Relaxed surfaces of GaSn2V9 (P-3c1)

Miller indices refer to the conventional cell with roughly a = 6.9 Å, c = 8.5 Å. A slab's termination, or an adsorbate's site, needn't be the most stable one. Unless it was free, the lattice is the bulk crystal's, which may come from another functional.

A (10-10) slab (4 Ga, 8 Sn and 36 V atoms), relaxed in r2SCAN:
48
Lattice="7.0346 0 0 0 8.5297 0 0 0 25.5132" pbc="T T F"
Sn 6.9 2.615 7.526
V 2.393 3.796 7.526
Sn 0.135 6.879 7.526
V 4.642 8.062 7.526
V 1.924 0.553 7.804
V 5.11 4.817 7.804
V 4.223 2.174 8.446
V 2.811 6.439 8.446
V 6.079 0.628 9.283
V 0.955 4.893 9.283
V 1.839 2.134 9.649
V 5.196 6.399 9.649
Ga 3.533 0.027 9.824
Ga 3.502 4.292 9.824
V 6.027 3.571 10.132
V 1.007 7.835 10.132
V 4.383 2.156 11.169
V 2.651 6.42 11.169
Sn 0.014 1.451 11.73
V 1.833 3.59 11.715
Sn 7.02 5.716 11.73
V 5.201 7.854 11.715
V 2.641 0.691 12.177
V 4.393 4.956 12.177
V 6.158 3.574 13.336
V 0.876 7.838 13.336
V 5.35 0.675 13.798
Sn 3.531 2.814 13.783
V 1.684 4.94 13.798
Sn 3.503 7.079 13.783
V 0.866 2.109 14.344
V 6.169 6.374 14.344
V 2.51 0.694 15.382
V 4.524 4.959 15.382
Ga 0.016 4.238 15.689
Ga 7.019 8.503 15.689
V 5.356 2.131 15.864
V 1.679 6.396 15.864
V 2.562 3.637 16.23
V 4.472 7.902 16.23
V 0.706 2.091 17.067
V 6.328 6.356 17.067
V 5.442 3.712 17.709
V 1.593 7.978 17.709
V 5.91 0.468 17.987
Sn 3.383 1.65 17.987
V 1.125 4.733 17.988
Sn 3.652 5.915 17.987

A (10-11) slab (6 Ga, 12 Sn and 54 V atoms, net moment 0.7 μB), relaxed in r2SCAN with the first 27 atoms held:
72
Lattice="7.0346 0 0 3.5173 10.4819 0 0 0 29.4076" pbc="T T F"
V 5.235 1.665 12.238
V 5.371 8.707 12.213
V 1.853 5.105 12.262
V 2.659 0.8 13.448
V 0.971 2.583 13.448
V 7.917 9.553 13.372
Ga 3.517 3.4 13.477
V 6.063 4.217 13.505
V 4.376 6 13.506
Sn 7.035 6.868 13.458
Sn 3.517 10.415 13.496
V 2.635 7.729 13.582
V 5.181 1.696 14.691
V 1.8 5.135 14.716
V 5.181 8.575 14.741
V 2.635 2.542 15.851
V 4.376 4.271 15.927
V 6.063 6.054 15.927
Sn 7.035 10.338 15.937
Sn 7.035 3.403 15.974
Ga 3.517 6.871 15.956
V 8.006 7.688 15.984
V 9.693 9.471 15.985
V 0.882 0.718 16.061
V 5.371 1.564 17.22
V 1.853 5.166 17.17
V 5.235 8.606 17.195
V 1.97 5.443 7.381
V 5.19 8.413 7.399
Sn 6.976 0.014 8.233
Sn 3.676 3.391 8.256
Ga 7.075 6.972 8.509
V 1.018 2.643 8.623
V 6.305 4.39 8.57
V 4.451 6.125 8.627
V 2.641 7.772 8.632
V 2.618 0.708 8.683
V 7.888 9.53 8.706
V 5.18 1.596 9.715
V 8.762 5.188 9.682
V 5.277 8.682 9.717
V 2.662 2.551 10.95
V 6.153 6.087 10.9
V 9.577 9.621 10.904
V 0.95 0.746 10.973
Sn 7.017 3.395 11.026
V 7.887 7.837 10.996
Ga 7.028 10.427 11.041
V 4.388 4.253 11.067
Sn 3.508 6.951 11.076
V 0.865 2.445 18.446
Sn 3.502 3.323 18.365
V 4.388 6.018 18.373
Sn 7.022 6.868 18.386
Ga 3.511 10.32 18.384
V 2.555 0.642 18.506
V 6.149 4.188 18.548
V 2.658 7.713 18.473
V 7.985 9.523 18.455
V 5.293 1.59 19.711
V 5.177 8.66 19.726
V 1.731 5.098 19.775
V 0.86 0.728 20.711
V 4.579 4.149 20.748
V 9.657 9.524 20.714
V 2.636 2.468 20.804
V 6.187 5.888 20.772
V 8.03 7.676 20.755
Ga 7.148 3.346 20.948
Sn 3.585 6.816 21.157
Sn 6.989 10.267 21.202
V 5.531 1.603 22.019

A (0001) slab (8 Ga, 16 Sn and 72 V atoms, net moment 6.6 μB), relaxed in r2SCAN:
96
Lattice="7.0346 0 0 0 12.1843 0 0 0 31.6193" pbc="T T F"
V 5.507 0.253 7.534
V 1.049 1.457 7.631
V 0.652 10.521 7.613
Sn 3.652 2.257 7.781
Sn 6.955 7.935 7.876
V 2.641 8.54 8.722
V 5.406 10.299 8.733
V 2.545 11.77 8.672
V 6.252 2.38 8.803
V 1.796 4.112 8.783
V 5.919 5.482 8.78
Ga 3.465 6.088 9.525
Ga 0.055 -0.001 9.586
V 4.506 0.49 10.048
V 1.729 2.031 10.042
V 0.9 9.7 9.995
V 4.389 3.657 10.119
V 0.899 6.514 10.074
V 5.17 8.047 10.073
Sn 3.513 10.175 10.841
Sn 7.03 4.041 10.919
V 2.639 7.61 11.537
V 1.754 -0.001 11.607
V 6.172 1.487 11.603
V 2.632 4.591 11.574
V 5.229 6.084 11.567
V 6.163 10.685 11.581
Sn 3.524 2.032 12.23
Sn 7.022 8.123 12.198
V 0.894 2.42 13.017
V 5.167 4.116 13.016
V 0.955 5.659 13.008
V 4.388 8.529 12.988
V 1.662 10.195 12.985
V 4.483 11.728 12.983
Ga 3.504 6.104 13.672
Ga 7.031 12.172 13.689
V 1.835 8.075 14.349
V 6.137 9.749 14.348
V 2.542 0.448 14.351
V 5.378 1.979 14.365
V 2.637 3.667 14.361
V 6.055 6.544 14.358
Sn -0.001 4.064 15.135
Sn 3.506 10.154 15.128
V 0.854 1.485 15.809
V 4.372 4.607 15.81
V 1.792 6.1 15.806
V 4.369 7.587 15.805
V 0.851 10.689 15.814
V 5.309 12.176 15.813
Sn 3.517 2.028 16.484
Sn 7.024 8.123 16.491
V 6.155 2.426 17.258
V 1.86 4.113 17.254
V 6.059 5.644 17.268
V 2.62 8.528 17.272
V 5.353 10.202 17.27
V 2.538 11.732 17.262
Ga 3.514 6.104 17.93
Ga 7.021 12.172 17.947
V 4.472 0.433 18.612
V 1.65 1.976 18.603
V 4.412 3.672 18.602
V 0.966 6.548 18.636
V 5.179 8.082 18.634
V 0.87 9.748 18.631
Sn 0.006 4.06 19.389
Sn 3.505 10.154 19.422
V 6.149 1.501 20.045
V 2.655 4.605 20.016
V 5.271 6.093 20.012
V 2.646 7.592 20.038
V 1.712 0.008 20.052
V 6.157 10.667 20.082
Sn 3.513 2.051 20.7
Sn 7.03 8.101 20.778
V 0.872 2.435 21.501
V 1.653 10.23 21.546
V 4.416 11.762 21.545
V 5.246 4.061 21.577
V 0.988 5.603 21.572
V 4.417 8.576 21.624
Ga 3.572 6.093 22.033
Ga 6.982 0.004 22.094
V 2.402 0.61 22.839
V 5.313 1.98 22.837
V 2.735 3.713 22.817
V 6.062 6.506 22.947
V 1.888 7.977 22.887
V 6.158 9.736 22.897
Sn 3.438 10.341 23.743
Sn 0.135 3.835 23.838
V 4.566 4.635 23.988
V 4.169 7.756 24.006
V 1.99 5.839 24.086

A (10-12) slab (6 Ga, 12 Sn and 54 V atoms, net moment 0.1 μB), relaxed in r2SCAN:
72
Lattice="7.0346 0 0 0 14.8732 0 0 0 26.195" pbc="T T F"
V 2.038 11.918 7.465
V 1.202 9.12 7.857
Ga 3.69 9.996 7.952
V 6.219 10.688 8.31
V 5.234 7.897 8.519
Sn 3.325 5.813 8.765
Sn 6.989 13.393 8.751
V 5.929 4.978 9.006
V 4.418 12.319 8.994
V 0.751 6.477 9.481
V 2.614 13.85 9.501
V 1.583 3.737 9.613
V 1.762 11.151 9.615
V 2.616 8.289 9.847
Sn 3.604 1.654 9.89
V 0.954 0.857 10.017
Sn 7.013 9.058 10.331
V 4.387 9.9 10.54
V 6.224 2.418 10.615
V 5.309 6.866 10.702
V 5.168 14.357 10.709
V 4.453 4.123 10.969
V 6.061 11.645 10.999
Ga 7.019 4.893 11.408
Ga 3.507 12.331 11.456
V 2.518 5.663 11.597
V 0.946 13.133 11.573
V 1.712 2.835 11.851
V 1.893 10.303 11.971
V 2.652 14.831 12.164
V 0.867 7.327 12.267
Sn 3.513 8.139 12.529
Sn 7.017 0.696 12.58
V 4.364 1.515 12.798
V 6.117 8.947 12.934
V 5.309 6.115 13.098
V 5.223 13.551 13.098
V 6.117 3.282 13.261
V 4.364 10.714 13.397
Sn 7.017 11.533 13.615
Sn 3.513 4.09 13.666
V 0.867 4.902 13.928
V 2.652 12.271 14.031
V 1.893 1.926 14.224
V 1.712 9.394 14.344
V 2.518 6.566 14.598
V 0.946 13.969 14.622
Ga 3.507 14.772 14.739
Ga 7.019 7.336 14.787
V 6.061 0.584 15.196
V 4.453 8.106 15.226
V 5.309 5.364 15.493
V 5.168 12.745 15.486
V 6.224 9.811 15.58
V 4.387 2.33 15.655
Sn 7.013 3.171 15.864
V 0.954 11.372 16.178
V 2.616 3.94 16.348
Sn 3.604 10.576 16.305
V 1.762 1.078 16.58
V 1.583 8.492 16.583
V 0.751 5.753 16.714
V 2.614 13.252 16.694
V 5.929 7.251 17.189
V 4.418 14.784 17.201
Sn 3.325 6.416 17.43
Sn 6.989 13.709 17.444
V 5.234 4.332 17.676
V 6.219 1.541 17.885
Ga 3.69 2.234 18.243
V 1.202 3.109 18.338
V 2.038 0.311 18.73
